Relaxed structures from a DFT study of a free-standing 1.46 nm thick (100) film of PtAl (P213); 12 atomic layers, both faces Al/Pt-terminated and cut 0.92 Å above the next Al/Pt layer

They can include metastable forms, forms that only their symmetry keeps from distorting, and reference structures, such as a clean host or a free molecule. Many lattices were held, and may come from another functional.

A film (12 Al and 12 Pt atoms), relaxed in PBEsol:
24
Lattice="4.8774 0 0 0 4.8774 0 0 0 28.1" pbc="T T F"
Al 1.657 3.127 7.636
Pt 0.767 0.747 7.683
Al 3.202 0.791 8.321
Pt 4.093 3.226 8.44
Al 0.74 1.711 9.983
Pt 1.707 4.128 10.013
Pt 3.183 1.678 10.848
Al 4.129 4.129 10.851
Pt 0.759 0.764 12.389
Al 1.694 3.197 12.401
Al 3.202 0.754 13.276
Pt 4.132 3.19 13.282
Al 0.763 1.684 14.824
Pt 1.693 4.126 14.818
Pt 3.198 1.674 15.711
Al 4.132 4.119 15.699
Al 1.69 3.187 17.249
Pt 0.745 0.761 17.252
Al 3.178 0.728 18.117
Pt 4.146 3.188 18.087
Pt 1.654 4.09 19.66
Al 0.763 1.648 19.779
Pt 3.206 1.692 20.417
Al 4.095 4.189 20.464

A film (12 Al and 12 Pt atoms), relaxed in r2SCAN:
24
Lattice="4.8774 0 0 0 4.8774 0 0 0 28.1" pbc="T T F"
Pt 0.78 0.764 7.647
Al 1.662 3.138 7.622
Al 3.206 0.79 8.311
Pt 4.093 3.231 8.414
Al 0.737 1.702 9.962
Pt 1.696 4.118 10.003
Pt 3.186 1.666 10.834
Al 4.125 4.119 10.841
Pt 0.761 0.767 12.387
Al 1.693 3.194 12.394
Al 3.201 0.754 13.276
Pt 4.126 3.193 13.277
Al 0.762 1.685 14.824
Pt 1.687 4.123 14.823
Pt 3.2 1.672 15.713
Al 4.131 4.122 15.706
Pt 0.747 0.773 17.266
Al 1.686 3.197 17.259
Al 3.175 0.736 18.138
Pt 4.135 3.199 18.097
Pt 1.655 4.085 19.686
Al 0.767 1.649 19.789
Pt 3.218 1.675 20.453
Al 4.101 4.178 20.478
